Relaxed structures: Pnma CaMnO3(010) on P21/c TaON(100)

1 cell of CaMnO3(010) on 1 of TaON(100), with [001] along [010]; the film is strained by −2.0% and −4.0% in the plane and +2.9% along its normal. The learned potential PET-MAD placed the film on the substrate, for up to three pairs of terminations. DFT then relaxed up to 6 Å on each side of the interface, with the rest of the substrate held and the rest of the film rigid, and the same atoms of each slab alone.

The interface (12 Ca, 12 Mn, 16 N, 52 O and 16 Ta atoms), relaxed in r2SCAN+rVV10:
108
Lattice="5.0313 0 0 0 5.1739 0 0 0 56" pbc="T T F"
O 1.169 0.209 7.278
O 1.349 2.797 7.277
Ta 2.158 1.401 8.419
Ta 0.357 3.987 8.422
N 3.767 0.172 9.01
N 3.779 2.757 9.013
N 1.295 0.059 9.764
N 1.22 2.645 9.765
Ta 4.754 1.399 10.379
Ta 2.793 3.986 10.377
O 3.395 2.288 11.505
O 4.152 4.875 11.504
O 0.858 1.373 12.158
O 1.659 3.96 12.156
Ta 2.291 2.242 13.262
Ta 0.225 4.829 13.262
N 3.742 0.995 13.993
N 3.805 3.582 13.993
N 1.29 0.886 14.552
N 1.226 3.473 14.552
Ta 4.807 2.226 15.283
Ta 2.74 4.813 15.283
O 4.168 0.496 16.407
O 3.379 3.083 16.407
O 0.864 2.208 17.026
O 1.652 4.795 17.026
Ta 0.225 0.478 18.15
Ta 2.291 3.065 18.15
N 3.742 1.818 18.881
N 3.805 4.405 18.881
N 1.29 1.709 19.44
N 1.226 4.296 19.44
Ta 2.74 0.463 20.171
Ta 4.807 3.049 20.171
O 4.165 1.317 21.294
O 3.382 3.904 21.294
O 1.648 0.438 21.92
O 0.867 3.025 21.92
Ta 0.207 1.284 23.041
Ta 2.308 3.871 23.041
N 3.799 0.047 23.769
N 3.747 2.634 23.768
N 1.298 2.505 24.335
N 1.217 5.091 24.335
Ta 2.69 1.241 25.085
Ta 4.856 3.828 25.085
O 4.255 2.027 26.029
O 3.292 4.614 26.029
O 1.664 1.113 27.004
O 0.849 3.701 27.005
Mn 4.982 2.112 27.679
Mn 2.564 4.699 27.678
O 3.982 0.626 28.177
O 3.564 3.213 28.178
Ca 2.604 1.858 29.636
O 0.407 2.163 29.556
Ca 4.941 4.445 29.636
O 2.107 4.75 29.556
O 4.012 0.576 31.232
O 3.533 3.163 31.232
Mn 0.017 2.1 31.459
Mn 2.497 4.687 31.459
O 1.501 1.049 31.726
O 1.013 3.636 31.727
O 4.741 2.073 33.354
Ca 2.462 2.303 33.354
O 2.804 4.662 33.355
Ca 0.051 4.891 33.355
O 1.484 1.056 35.016
O 1.027 3.645 35.016
Mn 5.03 2.135 35.26
Mn 2.515 4.722 35.26
O 4.001 0.626 35.506
O 3.542 3.21 35.503
Ca 2.566 1.965 37.166
O 0.288 2.195 37.166
Ca 4.979 4.552 37.166
O 2.225 4.781 37.166
O 4.001 0.625 38.827
O 3.543 3.21 38.828
Mn 5.03 2.134 39.072
Mn 2.515 4.721 39.072
O 1.484 1.056 39.316
O 1.028 3.645 39.317
O 4.741 2.073 40.978
Ca 2.462 2.303 40.978
O 2.804 4.662 40.978
Ca 0.051 4.891 40.979
O 1.484 1.056 42.64
O 1.027 3.645 42.64
Mn 5.03 2.135 42.884
Mn 2.515 4.722 42.884
O 4.001 0.626 43.13
O 3.542 3.21 43.127
Ca 2.558 1.955 44.794
O 0.255 2.177 44.797
Ca 4.989 4.543 44.794
O 2.261 4.762 44.797
O 4.039 0.573 46.538
O 3.507 3.158 46.539
Mn 0.006 2.135 46.747
Mn 2.509 4.722 46.747
O 1.525 1.107 46.878
O 0.991 3.694 46.88
Ca 2.527 2.29 48.535
Ca 5.021 4.879 48.535
O 4.886 2.104 48.646
O 2.663 4.692 48.646

The strained slab of Pnma CaMnO3(010) alone (12 Ca, 12 Mn and 36 O atoms), relaxed in r2SCAN+rVV10:
60
Lattice="5.0313 0 0 0 5.1739 0 0 0 34.56" pbc="T T F"
O 1.496 1.031 6.728
O 1.015 3.618 6.727
Mn 0.065 2.062 7.076
Mn 2.446 4.649 7.076
O 3.968 0.611 7.164
O 3.573 3.198 7.164
Ca 2.6 1.905 8.762
Ca 4.941 4.492 8.762
O 0.314 2.132 8.872
O 2.196 4.718 8.872
O 4.035 0.535 10.514
O 3.507 3.122 10.514
Mn 5.026 2.09 10.767
Mn 2.515 4.677 10.768
O 1.516 1.049 10.989
O 0.994 3.636 10.99
O 4.739 2.047 12.644
Ca 2.461 2.277 12.644
O 2.802 4.636 12.644
Ca 0.05 4.865 12.645
O 1.482 1.03 14.306
O 1.026 3.619 14.306
Mn 5.028 2.109 14.55
Mn 2.514 4.696 14.55
O 3.999 0.6 14.796
O 3.541 3.184 14.793
Ca 2.564 1.939 16.456
O 0.287 2.169 16.456
Ca 4.977 4.527 16.456
O 2.223 4.755 16.456
O 3.999 0.599 18.117
O 3.541 3.184 18.117
Mn 5.028 2.108 18.362
Mn 2.513 4.696 18.362
O 1.482 1.03 18.606
O 1.026 3.619 18.607
O 4.739 2.047 20.268
Ca 2.461 2.277 20.268
O 2.802 4.636 20.268
Ca 0.05 4.865 20.269
O 1.482 1.03 21.93
O 1.026 3.619 21.93
Mn 5.028 2.109 22.174
Mn 2.514 4.696 22.174
O 3.999 0.6 22.42
O 3.541 3.184 22.417
Ca 2.556 1.929 24.084
O 0.253 2.151 24.087
Ca 4.987 4.517 24.084
O 2.259 4.736 24.087
O 4.037 0.547 25.828
O 3.506 3.132 25.828
Mn 0.005 2.109 26.037
Mn 2.507 4.696 26.037
O 1.524 1.081 26.168
O 0.989 3.668 26.17
Ca 2.526 2.264 27.825
Ca 5.02 4.853 27.825
O 4.884 2.079 27.936
O 2.662 4.667 27.935

The interface (12 Ca, 12 Mn, 16 N, 52 O and 16 Ta atoms), relaxed in r2SCAN+rVV10:
108
Lattice="5.0313 0 0 0 5.1739 0 0 0 56" pbc="T T F"
O 1.169 0.209 7.294
O 1.349 2.797 7.293
Ta 2.158 1.401 8.435
Ta 0.357 3.987 8.438
N 3.767 0.172 9.026
N 3.779 2.757 9.029
N 1.295 0.059 9.78
N 1.22 2.645 9.781
Ta 4.754 1.399 10.395
Ta 2.793 3.986 10.393
O 3.395 2.288 11.521
O 4.152 4.875 11.52
O 0.858 1.373 12.174
O 1.659 3.96 12.172
Ta 2.291 2.242 13.278
Ta 0.225 4.829 13.278
N 3.742 0.995 14.009
N 3.805 3.582 14.009
N 1.29 0.886 14.568
N 1.226 3.473 14.568
Ta 4.807 2.226 15.299
Ta 2.74 4.813 15.299
O 4.168 0.496 16.424
O 3.379 3.083 16.424
O 0.864 2.208 17.041
O 1.652 4.795 17.041
Ta 0.225 0.478 18.166
Ta 2.291 3.065 18.166
N 3.742 1.818 18.897
N 3.805 4.405 18.897
N 1.29 1.709 19.456
N 1.226 4.296 19.456
Ta 2.74 0.463 20.187
Ta 4.807 3.049 20.187
O 4.182 1.311 21.298
O 3.366 3.898 21.298
O 1.649 0.437 21.95
O 0.87 3.024 21.948
Ta 0.233 1.295 23.059
Ta 2.284 3.88 23.061
N 3.814 0.038 23.7
N 3.74 2.629 23.701
N 1.283 2.532 24.424
N 1.233 5.119 24.424
Ta 2.782 1.285 25.04
Ta 4.771 3.874 25.067
O 3.988 2.348 26.091
O 3.533 4.941 26.086
O 0.407 3.932 27.327
O 2.102 1.341 27.374
Ca 4.969 1.008 27.573
Ca 2.564 3.596 27.573
O 4 2.332 29.079
O 3.539 4.917 29.078
Mn 2.482 1.256 29.266
Mn 0.018 3.842 29.272
O 1.012 0.203 29.566
O 1.491 2.794 29.565
O 2.802 1.226 31.19
Ca 0.038 1.472 31.211
O 4.731 3.811 31.183
Ca 2.464 4.06 31.212
O 1.022 0.19 32.828
O 1.479 2.775 32.828
Mn 2.51 1.267 33.072
Mn 5.025 3.853 33.072
O 3.996 2.345 33.318
O 3.537 4.929 33.315
Ca 4.974 1.097 34.978
O 2.22 1.326 34.978
Ca 2.561 3.684 34.977
O 0.284 3.914 34.978
O 3.996 2.344 36.638
O 3.538 4.929 36.639
Mn 2.51 1.266 36.883
Mn 5.025 3.853 36.884
O 1.023 0.189 37.129
O 1.479 2.774 37.128
O 2.799 1.207 38.79
Ca 0.046 1.436 38.79
O 4.736 3.792 38.79
Ca 2.457 4.022 38.79
O 1.022 0.19 40.452
O 1.479 2.775 40.452
Mn 2.51 1.267 40.696
Mn 5.025 3.853 40.696
O 3.996 2.345 40.942
O 3.537 4.929 40.939
Ca 4.974 1.097 42.602
O 2.22 1.326 42.602
Ca 2.561 3.684 42.601
O 0.284 3.914 42.602
O 4.003 2.336 44.285
O 3.532 4.923 44.285
Mn 2.508 1.276 44.509
Mn 5.026 3.863 44.509
O 1.013 0.223 44.756
O 1.49 2.809 44.755
O 2.793 1.24 46.426
O 4.743 3.827 46.425
Ca 0.072 1.446 46.5
Ca 2.434 4.032 46.499
O 1.065 0.173 48.174
O 1.44 2.761 48.172
Mn 2.574 1.293 48.287
Mn 4.963 3.879 48.287
O 4.037 2.312 48.62
O 3.5 4.898 48.618

The strained slab of Pnma CaMnO3(010) alone (12 Ca, 12 Mn and 36 O atoms), relaxed in r2SCAN+rVV10:
60
Lattice="5.0313 0 0 0 5.1739 0 0 0 34.56" pbc="T T F"
O 2.375 1.287 6.655
O 0.125 3.874 6.655
Ca 0.007 1.111 6.813
Ca 2.493 3.698 6.813
O 4.047 2.28 8.419
O 3.483 4.867 8.419
Mn 2.516 1.263 8.553
Mn 5.014 3.85 8.553
O 0.971 0.247 8.734
O 1.528 2.834 8.733
O 2.761 1.228 10.494
Ca 0.037 1.449 10.51
O 4.769 3.814 10.493
Ca 2.461 4.036 10.51
O 1.02 0.184 12.143
O 1.476 2.769 12.143
Mn 2.507 1.261 12.387
Mn 5.022 3.848 12.387
O 3.993 2.339 12.633
O 3.534 4.923 12.63
Ca 4.971 1.092 14.293
O 2.217 1.32 14.293
Ca 2.558 3.678 14.292
O 0.281 3.908 14.293
O 3.993 2.338 15.953
O 3.535 4.923 15.954
Mn 2.507 1.261 16.199
Mn 5.022 3.847 16.199
O 1.02 0.184 16.444
O 1.476 2.769 16.443
O 2.796 1.201 18.105
Ca 0.043 1.43 18.105
O 4.733 3.787 18.105
Ca 2.454 4.016 18.105
O 1.02 0.184 19.767
O 1.476 2.769 19.767
Mn 2.507 1.261 20.011
Mn 5.022 3.848 20.011
O 3.993 2.339 20.257
O 3.534 4.923 20.254
Ca 4.971 1.092 21.917
O 2.217 1.32 21.917
Ca 2.558 3.678 21.916
O 0.281 3.908 21.917
O 4 2.33 23.6
O 3.529 4.917 23.6
Mn 2.505 1.271 23.824
Mn 5.023 3.858 23.824
O 1.01 0.218 24.071
O 1.486 2.803 24.07
O 2.79 1.234 25.741
O 4.74 3.821 25.741
Ca 0.069 1.441 25.815
Ca 2.432 4.026 25.814
O 1.062 0.167 27.489
O 1.438 2.755 27.487
Mn 2.571 1.288 27.602
Mn 4.96 3.873 27.602
O 4.034 2.306 27.935
O 3.497 4.893 27.933
